Relaxed structures from a DFT study of the gas-phase oxidative addition RhH(CO)3 + HCl → RhH2Cl(CO)3

They can include metastable forms and fragments. Learned potentials proposed many of the starting structures.

A free molecule (3 C, 1 Cl, 2 H, 3 O and 1 Rh atoms, singlet), relaxed in ωB97X-D3(BJ):
10
pbc="F F F"
Rh 0.117 0.163 0.113
C 1.887 -0.349 -0.483
O 2.939 -0.634 -0.773
C -0.946 -0.762 -1.376
O -1.531 -1.302 -2.173
C -1.387 0.942 1.05
O -2.227 1.403 1.645
Cl -0.064 -1.856 1.43
H 0.285 1.508 -0.663
H 0.927 0.886 1.231
